Relaxed structures from a DFT study of Ti on Rh's site at the 1/2⟨110⟩ edge dislocation in Rh (Fm-3m)

They can include metastable forms and reference structures, such as a clean host or a free molecule. Learned potentials proposed many of the starting structures, and made any amorphous part.

The defect in the dipole's cell (Rh743Ti), relaxed in PBEsol with the first 504 atoms held:
744
Lattice="41.6992 0 0 0.0692 26.1953 2.3156 0 0 9.2623" pbc="T T T"
Rh 36.153 1.019 0.745
Rh 38.925 1.153 0.724
Rh 0.006 1.285 0.7
Rh 11.214 1.309 0.691
Rh 2.791 1.379 0.671
Rh 5.601 1.407 0.656
Rh 8.422 1.389 0.664
Rh 22.491 7.32 0.716
Rh 25.157 7.276 0.715
Rh 27.825 7.275 0.715
Rh 30.493 7.317 0.715
Rh 19.832 7.403 0.717
Rh 33.156 7.396 0.716
Rh 17.188 7.516 0.725
Rh 35.806 7.503 0.72
Rh 38.43 7.634 0.739
Rh 33.389 0.894 0.767
Rh 14.578 7.658 0.751
Rh 12.017 7.824 0.811
Rh 41.007 7.792 0.788
Rh 1.848 7.905 0.868
Rh 4.384 7.889 0.949
Rh 9.481 7.899 0.9
Rh 6.939 7.875 0.963
Rh 7.033 3.547 1.344
Rh 12.718 3.399 1.441
Rh 1.308 3.503 1.411
Rh 9.903 3.521 1.391
Rh 4.162 3.551 1.354
Rh 29.216 2.93 1.529
Rh 31.953 3.004 1.519
Rh 34.696 3.109 1.502
Rh 37.447 3.234 1.481
Rh 15.493 3.253 1.474
Rh 40.213 3.371 1.452
Rh 21.224 9.548 1.485
Rh 23.859 9.484 1.477
Rh 26.498 9.463 1.474
Rh 29.138 9.481 1.477
Rh 31.776 9.541 1.483
Rh 18.597 9.649 1.496
Rh 34.407 9.638 1.492
Rh 15.987 9.783 1.515
Rh 37.022 9.764 1.509
Rh 13.395 9.936 1.548
Rh 39.62 9.91 1.537
Rh 34.248 16.243 1.51
Rh 36.844 16.389 1.54
Rh 0.509 10.043 1.577
Rh 3.093 10.103 1.615
Rh 5.663 10.103 1.632
Rh 8.229 10.099 1.623
Rh 10.809 10.058 1.59
Rh 39.457 16.518 1.558
Rh 0.388 16.619 1.567
Rh 10.941 16.633 1.568
Rh 3.026 16.684 1.574
Rh 5.665 16.708 1.577
Rh 8.304 16.691 1.575
Rh 5.607 5.671 1.94
Rh 2.731 5.662 2.002
Rh 8.459 5.662 1.965
Rh 11.401 5.601 2.108
Rh 16.992 5.339 2.244
Rh 35.967 5.327 2.25
Rh 14.24 5.472 2.208
Rh 38.702 5.452 2.223
Rh 41.498 5.583 2.156
Rh 30.432 11.698 2.241
Rh 7.062 25.436 2.25
Rh 22.426 5.138 2.272
Rh 25.132 5.09 2.277
Rh 27.836 5.09 2.277
Rh 30.541 5.136 2.273
Rh 19.714 5.225 2.262
Rh 33.25 5.219 2.264
Rh 33.052 11.78 2.257
Rh 35.662 11.901 2.276
Rh 38.263 12.043 2.299
Rh 14.754 12.065 2.305
Rh 12.157 12.201 2.336
Rh 40.862 12.181 2.328
Rh 32.866 18.359 2.256
Rh 35.438 18.519 2.309
Rh 38.056 18.652 2.33
Rh 1.667 18.846 2.336
Rh 40.704 18.763 2.335
Rh 4.334 18.893 2.336
Rh 7.002 18.897 2.336
Rh 9.669 18.858 2.336
Rh 34.92 25 2.33
Rh 37.693 25.135 2.309
Rh 12.598 25.284 2.283
Rh 40.458 25.262 2.287
Rh 1.52 25.368 2.266
Rh 4.286 25.429 2.251
Rh 9.834 25.385 2.261
Rh 1.765 12.274 2.36
Rh 4.365 12.309 2.383
Rh 6.959 12.308 2.386
Rh 9.555 12.281 2.368
Rh 32.139 24.871 2.355
Rh 37.538 1.086 3.05
Rh 12.607 1.247 3.021
Rh 40.314 1.221 3.028
Rh 1.398 1.339 3
Rh 4.191 1.401 2.976
Rh 7.014 1.404 2.972
Rh 9.82 1.358 2.991
Rh 23.824 7.293 3.031
Rh 26.491 7.27 3.03
Rh 29.16 7.291 3.031
Rh 21.16 7.357 3.032
Rh 31.826 7.352 3.031
Rh 34.484 7.447 3.033
Rh 18.507 7.456 3.035
Rh 15.878 7.583 3.05
Rh 37.122 7.566 3.042
Rh 31.704 13.924 3.019
Rh 34.305 14.039 3.05
Rh 32.009 0.839 3.093
Rh 34.77 0.955 3.071
Rh 13.291 7.742 3.093
Rh 39.725 7.71 3.074
Rh 0.58 7.864 3.14
Rh 36.904 14.182 3.078
Rh 39.507 14.319 3.099
Rh 0.423 14.427 3.116
Rh 10.9 14.44 3.12
Rh 3.044 14.491 3.131
Rh 5.663 14.512 3.139
Rh 8.281 14.496 3.134
Rh 36.52 20.767 3.131
Rh 39.245 20.887 3.111
Rh 0.26 20.987 3.099
Rh 11.084 21.003 3.098
Rh 2.967 21.057 3.092
Rh 5.671 21.086 3.089
Rh 8.376 21.067 3.091
Rh 3.115 7.908 3.229
Rh 10.748 7.88 3.169
Rh 33.753 20.635 3.176
Rh 5.66 7.875 3.282
Rh 8.213 7.888 3.255
Rh 2.727 3.541 3.696
Rh 5.598 3.55 3.658
Rh 8.47 3.543 3.677
Rh 11.318 3.47 3.736
Rh 30.584 2.962 3.841
Rh 33.324 3.054 3.827
Rh 36.07 3.17 3.808
Rh 14.108 3.325 3.774
Rh 38.828 3.302 3.783
Rh 41.604 3.441 3.75
Rh 22.541 9.511 3.796
Rh 25.179 9.468 3.791
Rh 27.818 9.467 3.79
Rh 30.457 9.506 3.795
Rh 19.909 9.594 3.805
Rh 33.093 9.586 3.803
Rh 17.29 9.713 3.82
Rh 35.717 9.698 3.815
Rh 38.323 9.835 3.837
Rh 14.689 9.859 3.846
Rh 32.954 16.171 3.806
Rh 35.545 16.317 3.842
Rh 1.567 23.199 3.843
Rh 9.782 23.215 3.841
Rh 4.304 23.256 3.836
Rh 7.043 23.263 3.835
Rh 12.102 10.006 3.884
Rh 40.914 9.983 3.872
Rh 1.802 10.084 3.913
Rh 4.38 10.106 3.942
Rh 6.945 10.101 3.946
Rh 9.517 10.087 3.924
Rh 38.149 16.457 3.866
Rh 12.256 16.589 3.879
Rh 40.77 16.573 3.879
Rh 1.706 16.656 3.886
Rh 4.346 16.701 3.892
Rh 6.985 16.704 3.892
Rh 9.623 16.667 3.887
Rh 35.018 22.852 3.903
Rh 37.778 22.985 3.877
Rh 40.526 23.104 3.858
Rh 9.921 5.642 4.338
Rh 4.181 5.672 4.271
Rh 7.027 5.668 4.258
Rh 1.252 5.631 4.398
Rh 15.623 5.404 4.545
Rh 12.839 5.542 4.488
Rh 40.089 5.519 4.515
Rh 23.779 5.109 4.591
Rh 26.484 5.084 4.593
Rh 29.188 5.107 4.591
Rh 21.071 5.178 4.583
Rh 31.895 5.173 4.585
Rh 18.355 5.279 4.57
Rh 34.607 5.27 4.573
Rh 37.33 5.388 4.554
Rh 29.122 11.675 4.55
Rh 31.743 11.733 4.564
Rh 34.359 11.836 4.581
Rh 36.964 11.971 4.602
Rh 13.456 12.138 4.636
Rh 39.562 12.115 4.629
Rh 34.145 18.441 4.602
Rh 36.742 18.589 4.638
Rh 39.378 18.711 4.65
Rh 36.308 25.068 4.635
Rh 39.076 25.2 4.614
Rh 0.14 25.319 4.592
Rh 11.216 25.34 4.587
Rh 2.901 25.405 4.573
Rh 5.673 25.44 4.565
Rh 8.449 25.417 4.569
Rh 0.464 12.235 4.659
Rh 10.856 12.248 4.668
Rh 3.066 12.298 4.689
Rh 5.662 12.311 4.703
Rh 8.256 12.3 4.695
Rh 0.334 18.808 4.651
Rh 11.001 18.823 4.651
Rh 3 18.874 4.652
Rh 5.669 18.9 4.652
Rh 8.336 18.883 4.652
Rh 33.53 24.933 4.658
Rh 0.006 1.285 5.331
Rh 11.214 1.309 5.322
Rh 2.791 1.379 5.302
Rh 5.601 1.407 5.287
Rh 8.422 1.389 5.295
Rh 22.491 7.32 5.347
Rh 25.157 7.276 5.346
Rh 27.825 7.275 5.346
Rh 30.493 7.317 5.347
Rh 19.832 7.403 5.348
Rh 33.156 7.396 5.347
Rh 33.389 0.894 5.398
Rh 36.153 1.019 5.376
Rh 38.925 1.153 5.355
Rh 17.188 7.516 5.356
Rh 35.806 7.503 5.351
Rh 38.43 7.634 5.37
Rh 14.578 7.658 5.382
Rh 12.017 7.824 5.443
Rh 41.007 7.792 5.419
Rh 33.005 13.975 5.351
Rh 35.604 14.11 5.38
Rh 38.204 14.253 5.405
Rh 12.208 14.394 5.427
Rh 40.813 14.378 5.423
Rh 1.733 14.465 5.44
Rh 9.59 14.474 5.443
Rh 37.885 20.829 5.435
Rh 40.603 20.94 5.42
Rh 1.614 21.026 5.41
Rh 9.729 21.04 5.409
Rh 4.32 21.077 5.406
Rh 7.023 21.083 5.405
Rh 1.848 7.905 5.5
Rh 9.481 7.899 5.531
Rh 4.354 14.506 5.452
Rh 6.972 14.509 5.454
Rh 35.145 20.702 5.464
Rh 4.384 7.889 5.58
Rh 6.939 7.875 5.594
Rh 1.308 3.503 6.042
Rh 7.033 3.547 5.975
Rh 9.903 3.521 6.022
Rh 4.162 3.551 5.985
Rh 34.696 3.109 6.133
Rh 37.447 3.234 6.112
Rh 15.493 3.252 6.105
Rh 12.718 3.399 6.072
Rh 40.213 3.371 6.083
Rh 21.224 9.548 6.116
Rh 23.859 9.484 6.108
Rh 26.498 9.463 6.105
Rh 29.138 9.481 6.108
Rh 31.776 9.541 6.114
Rh 18.597 9.649 6.127
Rh 34.407 9.638 6.123
Rh 15.987 9.783 6.147
Rh 37.022 9.764 6.14
Rh 34.248 16.243 6.141
Rh 5.673 23.266 6.15
Rh 29.216 2.93 6.161
Rh 31.953 3.004 6.15
Rh 13.395 9.936 6.179
Rh 39.62 9.91 6.169
Rh 0.509 10.043 6.208
Rh 3.093 10.103 6.246
Rh 10.809 10.058 6.221
Rh 36.844 16.389 6.171
Rh 39.457 16.518 6.189
Rh 0.388 16.619 6.198
Rh 10.941 16.633 6.199
Rh 3.026 16.684 6.205
Rh 5.665 16.708 6.208
Rh 8.304 16.691 6.206
Rh 33.633 22.782 6.235
Rh 36.4 22.92 6.205
Rh 39.153 23.047 6.183
Rh 0.198 23.155 6.166
Rh 2.935 23.233 6.154
Rh 8.413 23.245 6.153
Rh 11.152 23.174 6.163
Rh 5.663 10.103 6.263
Rh 8.229 10.099 6.254
Rh 2.731 5.662 6.633
Rh 5.607 5.671 6.571
Rh 8.459 5.662 6.597
Rh 11.401 5.601 6.739
Rh 14.24 5.472 6.839
Rh 41.498 5.583 6.787
Rh 22.426 5.138 6.903
Rh 25.132 5.09 6.908
Rh 27.836 5.09 6.908
Rh 30.541 5.136 6.904
Rh 19.714 5.225 6.893
Rh 33.25 5.219 6.895
Rh 16.992 5.339 6.875
Rh 35.967 5.327 6.881
Rh 38.702 5.452 6.854
Rh 30.432 11.698 6.872
Rh 33.052 11.78 6.888
Rh 35.662 11.901 6.907
Rh 38.263 12.043 6.93
Rh 14.754 12.065 6.936
Rh 32.866 18.359 6.887
Rh 35.438 18.519 6.94
Rh 37.693 25.135 6.94
Rh 12.598 25.284 6.914
Rh 40.458 25.262 6.919
Rh 1.52 25.368 6.897
Rh 4.286 25.429 6.883
Rh 7.062 25.436 6.881
Rh 9.834 25.385 6.892
Rh 12.157 12.201 6.967
Rh 40.862 12.181 6.959
Rh 1.765 12.274 6.991
Rh 4.365 12.309 7.014
Rh 6.959 12.308 7.017
Rh 9.555 12.281 6.999
Rh 38.056 18.652 6.961
Rh 1.667 18.846 6.967
Rh 40.704 18.763 6.967
Rh 4.334 18.893 6.967
Rh 7.002 18.897 6.967
Rh 9.669 18.858 6.967
Rh 32.139 24.871 6.986
Rh 34.92 25 6.961
Rh 1.398 1.339 7.631
Rh 4.191 1.401 7.607
Rh 7.014 1.404 7.603
Rh 9.82 1.358 7.622
Rh 31.704 13.924 7.65
Rh 32.009 0.839 7.724
Rh 34.77 0.955 7.702
Rh 37.538 1.086 7.681
Rh 12.607 1.247 7.652
Rh 40.314 1.221 7.659
Rh 23.824 7.293 7.662
Rh 26.491 7.27 7.661
Rh 29.16 7.291 7.662
Rh 21.16 7.357 7.663
Rh 31.826 7.352 7.662
Rh 34.484 7.447 7.663
Rh 18.507 7.456 7.666
Rh 15.878 7.583 7.681
Rh 37.122 7.566 7.673
Rh 13.291 7.742 7.723
Rh 39.725 7.71 7.705
Rh 34.305 14.039 7.682
Rh 36.904 14.182 7.709
Rh 39.507 14.319 7.73
Rh 0.423 14.427 7.747
Rh 39.245 20.887 7.742
Rh 0.26 20.987 7.73
Rh 11.084 21.003 7.729
Rh 2.967 21.057 7.723
Rh 5.671 21.086 7.721
Rh 8.376 21.067 7.722
Rh 0.58 7.864 7.771
Rh 10.748 7.88 7.8
Rh 10.9 14.44 7.751
Rh 3.044 14.491 7.762
Rh 5.663 14.512 7.77
Rh 8.281 14.496 7.765
Rh 33.753 20.635 7.808
Rh 36.52 20.767 7.763
Rh 3.115 7.909 7.86
Rh 5.66 7.875 7.913
Rh 8.213 7.888 7.885
Rh 2.727 3.541 8.327
Rh 5.598 3.55 8.288
Rh 8.47 3.543 8.308
Rh 36.07 3.17 8.439
Rh 14.108 3.325 8.405
Rh 38.828 3.302 8.414
Rh 41.604 3.441 8.381
Rh 11.318 3.469 8.366
Rh 22.541 9.511 8.427
Rh 25.179 9.468 8.421
Rh 27.818 9.467 8.421
Rh 30.457 9.506 8.426
Rh 19.909 9.594 8.436
Rh 33.093 9.586 8.434
Rh 35.717 9.698 8.446
Rh 32.954 16.171 8.437
Rh 30.584 2.962 8.472
Rh 33.324 3.054 8.457
Rh 17.29 9.713 8.451
Rh 38.323 9.835 8.468
Rh 14.689 9.859 8.477
Rh 12.102 10.006 8.515
Rh 40.914 9.983 8.503
Rh 1.802 10.084 8.544
Rh 35.545 16.317 8.473
Rh 38.149 16.457 8.497
Rh 12.256 16.589 8.51
Rh 40.77 16.573 8.51
Rh 1.706 16.656 8.517
Rh 4.346 16.701 8.523
Rh 6.985 16.704 8.523
Rh 9.623 16.667 8.518
Rh 35.018 22.852 8.534
Rh 37.778 22.985 8.508
Rh 40.526 23.104 8.489
Rh 1.567 23.199 8.474
Rh 9.782 23.215 8.472
Rh 4.304 23.256 8.467
Rh 7.043 23.263 8.466
Rh 4.38 10.106 8.573
Rh 6.945 10.101 8.577
Rh 9.517 10.087 8.555
Rh 4.181 5.672 8.902
Rh 7.027 5.668 8.889
Rh 1.251 5.631 9.029
Rh 9.921 5.642 8.969
Rh 12.839 5.542 9.119
Rh 40.089 5.519 9.145
Rh 23.779 5.109 9.221
Rh 26.484 5.084 9.224
Rh 29.188 5.107 9.222
Rh 21.071 5.178 9.214
Rh 31.895 5.173 9.216
Rh 18.355 5.279 9.201
Rh 34.607 5.27 9.204
Rh 15.623 5.404 9.176
Rh 37.33 5.388 9.185
Rh 29.122 11.675 9.181
Rh 31.743 11.733 9.195
Rh 34.359 11.836 9.212
Rh 36.964 11.971 9.233
Rh 34.145 18.441 9.233
Rh 39.076 25.2 9.245
Rh 0.14 25.319 9.223
Rh 11.216 25.34 9.218
Rh 2.901 25.405 9.204
Rh 5.673 25.44 9.196
Rh 8.449 25.417 9.2
Rh 13.456 12.138 9.266
Rh 39.562 12.115 9.259
Rh 0.464 12.235 9.29
Rh 10.856 12.248 9.299
Rh 3.066 12.298 9.32
Rh 5.662 12.311 9.334
Rh 8.256 12.3 9.326
Rh 36.742 18.589 9.269
Rh 39.378 18.711 9.28
Rh 0.334 18.808 9.282
Rh 11.001 18.823 9.282
Rh 3 18.874 9.282
Rh 5.669 18.9 9.283
Rh 8.336 18.883 9.282
Rh 33.53 24.933 9.288
Rh 36.308 25.068 9.266
Rh 33.005 13.975 9.982
Rh 35.604 14.11 10.011
Rh 38.204 14.253 10.035
Rh 1.614 21.026 10.041
Rh 9.729 21.04 10.04
Rh 4.32 21.078 10.036
Rh 7.023 21.083 10.036
Rh 12.208 14.394 10.057
Rh 40.813 14.378 10.054
Rh 1.733 14.465 10.071
Rh 4.354 14.506 10.083
Rh 6.972 14.509 10.085
Rh 9.59 14.474 10.074
Rh 35.145 20.702 10.095
Rh 37.885 20.829 10.066
Rh 40.603 20.94 10.051
Rh 36.4 22.92 10.836
Rh 39.153 23.047 10.813
Rh 0.198 23.155 10.796
Rh 2.935 23.233 10.785
Rh 8.413 23.245 10.784
Rh 11.152 23.174 10.794
Rh 5.673 23.266 10.781
Rh 33.633 22.782 10.866
Rh 16.781 1.033 0.741
Rh 14.001 1.176 0.718
Rh 25.085 0.74 0.799
Rh 27.864 0.739 0.801
Rh 22.316 0.79 0.788
Rh 30.631 0.794 0.788
Rh 19.553 0.901 0.764
Rh 23.944 16.056 1.429
Rh 29.077 16.066 1.432
Rh 23.739 2.932 1.53
Rh 26.479 2.906 1.532
Rh 21 3.007 1.519
Rh 18.253 3.119 1.499
Rh 21.358 16.121 1.468
Rh 31.661 16.115 1.469
Rh 18.771 16.249 1.507
Rh 16.179 16.405 1.538
Rh 13.568 16.535 1.557
Rh 22.684 18.294 2.14
Rh 25.227 18.296 2.086
Rh 27.79 18.285 2.097
Rh 22.576 11.704 2.24
Rh 25.194 11.664 2.229
Rh 27.812 11.663 2.23
Rh 30.328 18.26 2.173
Rh 19.959 11.789 2.257
Rh 17.35 11.914 2.278
Rh 20.155 18.366 2.253
Rh 17.588 18.533 2.306
Rh 14.973 18.669 2.328
Rh 12.329 18.78 2.334
Rh 18.152 25.008 2.33
Rh 15.369 25.153 2.306
Rh 23.723 24.783 2.387
Rh 26.545 24.765 2.397
Rh 29.359 24.787 2.385
Rh 20.94 24.869 2.358
Rh 15.39 1.105 3.046
Rh 21.312 13.934 3.017
Rh 23.911 13.875 2.991
Rh 26.506 13.862 2.979
Rh 29.101 13.87 2.991
Rh 18.71 14.046 3.049
Rh 26.475 0.732 3.118
Rh 20.935 0.842 3.091
Rh 23.699 0.759 3.11
Rh 29.251 0.76 3.112
Rh 18.169 0.962 3.068
Rh 16.116 14.2 3.079
Rh 13.513 14.338 3.101
Rh 16.509 20.783 3.131
Rh 13.798 20.906 3.11
Rh 19.3 20.643 3.186
Ti 22.228 20.514 3.338
Rh 30.876 20.531 3.303
Rh 25.13 20.507 3.421
Rh 27.987 20.5 3.416
Rh 25.221 16.079 3.734
Rh 27.789 16.067 3.737
Rh 25.109 2.911 3.848
Rh 27.845 2.907 3.846
Rh 22.37 2.962 3.843
Rh 19.627 3.06 3.825
Rh 16.878 3.179 3.802
Rh 22.651 16.101 3.76
Rh 30.367 16.08 3.765
Rh 20.066 16.171 3.801
Rh 17.478 16.33 3.84
Rh 14.876 16.473 3.865
Rh 20.853 22.691 3.938
Rh 32.241 22.715 3.938
Rh 18.044 22.858 3.902
Rh 15.275 23.005 3.877
Rh 12.524 23.125 3.855
Rh 23.649 22.612 3.995
Rh 26.547 22.621 4.024
Rh 29.417 22.63 3.996
Rh 23.953 18.313 4.42
Rh 26.509 18.3 4.393
Rh 29.059 18.263 4.445
Rh 23.885 11.679 4.549
Rh 26.503 11.659 4.543
Rh 21.409 18.288 4.526
Rh 31.595 18.294 4.532
Rh 21.266 11.739 4.564
Rh 18.652 11.845 4.583
Rh 16.051 11.988 4.606
Rh 18.877 18.447 4.593
Rh 16.285 18.605 4.634
Rh 13.653 18.728 4.648
Rh 16.756 25.082 4.633
Rh 13.982 25.222 4.61
Rh 22.329 24.82 4.688
Rh 25.16 24.789 4.715
Rh 27.958 24.769 4.709
Rh 30.751 24.823 4.687
Rh 19.525 24.953 4.661
Rh 22.613 13.896 5.315
Rh 25.209 13.866 5.296
Rh 27.802 13.862 5.297
Rh 30.402 13.889 5.319
Rh 20.01 13.978 5.349
Rh 25.087 0.74 5.434
Rh 27.866 0.739 5.434
Rh 22.316 0.791 5.42
Rh 30.631 0.794 5.42
Rh 19.552 0.899 5.397
Rh 16.781 1.032 5.374
Rh 14 1.176 5.35
Rh 17.414 14.123 5.38
Rh 14.816 14.271 5.406
Rh 15.155 20.848 5.437
Rh 12.439 20.959 5.419
Rh 32.34 20.574 5.539
Rh 17.906 20.713 5.464
Rh 20.784 20.575 5.555
Rh 23.674 20.519 5.718
Rh 26.539 20.501 5.74
Rh 29.411 20.506 5.694
Rh 26.506 16.07 6.048
Rh 20.999 3.008 6.149
Rh 18.253 3.118 6.13
Rh 21.359 16.102 6.107
Rh 23.938 16.081 6.058
Rh 29.076 16.066 6.063
Rh 31.66 16.115 6.1
Rh 18.774 16.25 6.138
Rh 23.739 2.932 6.161
Rh 26.479 2.905 6.164
Rh 16.179 16.405 6.169
Rh 13.568 16.536 6.188
Rh 19.437 22.781 6.227
Rh 16.661 22.934 6.203
Rh 13.897 23.068 6.181
Rh 25.111 22.625 6.33
Rh 27.977 22.619 6.332
Rh 22.245 22.66 6.289
Rh 30.838 22.657 6.279
Rh 25.228 18.304 6.713
Rh 27.787 18.287 6.725
Rh 22.686 18.273 6.784
Rh 30.327 18.262 6.804
Rh 22.576 11.704 6.871
Rh 25.194 11.665 6.859
Rh 27.812 11.663 6.861
Rh 19.958 11.787 6.889
Rh 17.35 11.915 6.909
Rh 20.153 18.363 6.873
Rh 17.589 18.531 6.935
Rh 15.369 25.153 6.937
Rh 14.974 18.67 6.959
Rh 12.329 18.78 6.965
Rh 23.732 24.786 7.011
Rh 26.548 24.766 7.032
Rh 29.357 24.786 7.015
Rh 20.932 24.871 6.983
Rh 18.149 25.008 6.963
Rh 21.311 13.931 7.649
Rh 23.912 13.877 7.619
Rh 26.506 13.862 7.609
Rh 29.101 13.869 7.622
Rh 26.475 0.732 7.75
Rh 20.934 0.843 7.724
Rh 23.7 0.761 7.744
Rh 29.249 0.761 7.744
Rh 18.169 0.963 7.701
Rh 15.392 1.104 7.677
Rh 18.711 14.048 7.681
Rh 16.116 14.2 7.71
Rh 13.514 14.338 7.732
Rh 13.797 20.907 7.742
Rh 19.266 20.637 7.806
Rh 16.521 20.784 7.764
Rh 30.88 20.531 7.934
Rh 22.235 20.531 7.975
Rh 25.163 20.505 8.057
Rh 27.965 20.499 8.05
Rh 16.875 3.183 8.434
Rh 22.652 16.09 8.396
Rh 25.225 16.076 8.367
Rh 27.79 16.066 8.367
Rh 30.367 16.08 8.396
Rh 20.065 16.177 8.436
Rh 25.109 2.912 8.479
Rh 27.848 2.912 8.478
Rh 22.37 2.965 8.472
Rh 19.628 3.06 8.456
Rh 17.477 16.329 8.471
Rh 14.876 16.475 8.496
Rh 18.043 22.863 8.538
Rh 15.275 23.004 8.507
Rh 12.523 23.125 8.487
Rh 23.68 22.626 8.636
Rh 29.414 22.627 8.624
Rh 20.825 22.702 8.57
Rh 32.242 22.715 8.569
Rh 26.55 22.63 8.663
Rh 26.511 18.299 9.027
Rh 21.417 18.296 9.148
Rh 23.956 18.29 9.058
Rh 29.06 18.263 9.075
Rh 21.266 11.741 9.194
Rh 23.886 11.679 9.18
Rh 26.502 11.662 9.174
Rh 18.653 11.847 9.214
Rh 16.051 11.989 9.237
Rh 31.595 18.294 9.163
Rh 18.878 18.446 9.229
Rh 13.983 25.222 9.241
Rh 16.287 18.605 9.267
Rh 13.654 18.728 9.279
Rh 22.329 24.833 9.303
Rh 25.13 24.77 9.343
Rh 27.959 24.771 9.342
Rh 30.75 24.822 9.317
Rh 19.548 24.935 9.29
Rh 16.757 25.083 9.266
Rh 22.611 13.893 9.948
Rh 25.209 13.868 9.928
Rh 27.803 13.862 9.929
Rh 30.402 13.889 9.95
Rh 20.009 13.981 9.981
Rh 17.413 14.123 10.012
Rh 14.816 14.272 10.037
Rh 12.439 20.959 10.05
Rh 17.914 20.714 10.101
Rh 15.157 20.848 10.065
Rh 20.74 20.574 10.193
Rh 32.339 20.574 10.171
Rh 29.411 20.505 10.32
Rh 23.687 20.508 10.364
Rh 26.544 20.501 10.379
Rh 26.508 16.073 10.68
Rh 16.659 22.933 10.837
Rh 13.898 23.067 10.812
Rh 22.242 22.639 10.919
Rh 30.837 22.658 10.909
Rh 19.446 22.78 10.875
Rh 25.102 22.623 10.978
Rh 27.983 22.62 10.967
